Computed properties of MgBiSe2Br (C2/m)

This crystal was built from MgSbSe2Br (C2/m; itself a constructed crystal) by replacing Sb by Bi.

How was it computed?
The geometry is from r2SCAN (VASP, 450 eV cutoff) under symmetry constraints. Single-point runs followed with the hybrid HSE06 (VASP).

Computing times, on virtual CPUs of a shared Intel Xeon server
Method | k-points | One run
r2SCAN (VASP) | 6×6×3 | 5.2 min on 2 CPUs
r2SCAN+D4 (VASP) | 6×6×3 | 6.8 min on 1 CPU
mTASK (VASP) | 6×6×3 | 8.6 min on 1 CPU
M06-SX (VASP) | 4×4×2 | 8.3 min on 16 CPUs
HSE06 (VASP) | 4×4×2 | 9.1 min on 16 CPUs
One run is the wall time to compute the 10-atom cell from scratch, at fixed geometry with those k-points, plus any analysis of its bands, orbitals and charges, which differs between methods.

Spin-orbit coupling is left out of the properties listed below, though the crystal holds Bi. The formation energy's elemental references include the Br2 molecule. For the thermal conductivity, force constants were fitted to randomly displaced supercells, with k-meshes of their own, for the phonons' Boltzmann equation with three-phonon, four-phonon and isotope scattering. The crystal is perfect, ordered and at its 0 K volume, and conduction and scattering by electrons are left out. With r2SCAN or PBEsol, half of about 90 measured crystals came within a fifth and nine in ten within a factor of 2, not counting the softest and most anharmonic, for which no value is given. Heat that tunnels between modes is added, by Wigner's formula. Where no program gave Born charges under r2SCAN, PBEsol's were used, which in eleven tests changed a value by up to 4%. A learned potential lacks long-range dipole forces, and is typically 10 to 25% from DFT.

Where are the atoms?
The crystal is monoclinic (C2/m). Its primitive cell in fractional coordinates:
a, b, c = 6.908, 6.908, 10.049 Å; α, β, γ = 89.64°, 89.64°, 33.95°
Mg 0 0 0
Mg 0 0 0.5
Se 0.0727 0.0727 0.7522
Se 0.9273 0.9273 0.2478
Se 0.3636 0.3636 0.9451
Se 0.6364 0.6364 0.0549
Br 0.3717 0.3717 0.5663
Br 0.6283 0.6283 0.4337
Bi 0.2859 0.2859 0.196
Bi 0.7141 0.7141 0.804

What is known of its stability?
At 0 K, r2SCAN finds no imaginary vibration at the zone centre.

What does the calculation predict?
Property | r2SCAN | HSE06
Band gap (eV) | 2.16 | 2.49
Formation energy (eV/atom) | −1.052 | n/a
Volume per atom (Å³) | 26.78 | n/a
Mean lattice thermal conductivity at 300 K (W/(m K)) | 1.28 | n/a

In r2SCAN the gap is indirect; the valence edge is mainly Se p. The machine-learned potential PET-OMat-S disagrees on the mean lattice thermal conductivity at 300 K, giving 0.96 W/(m K).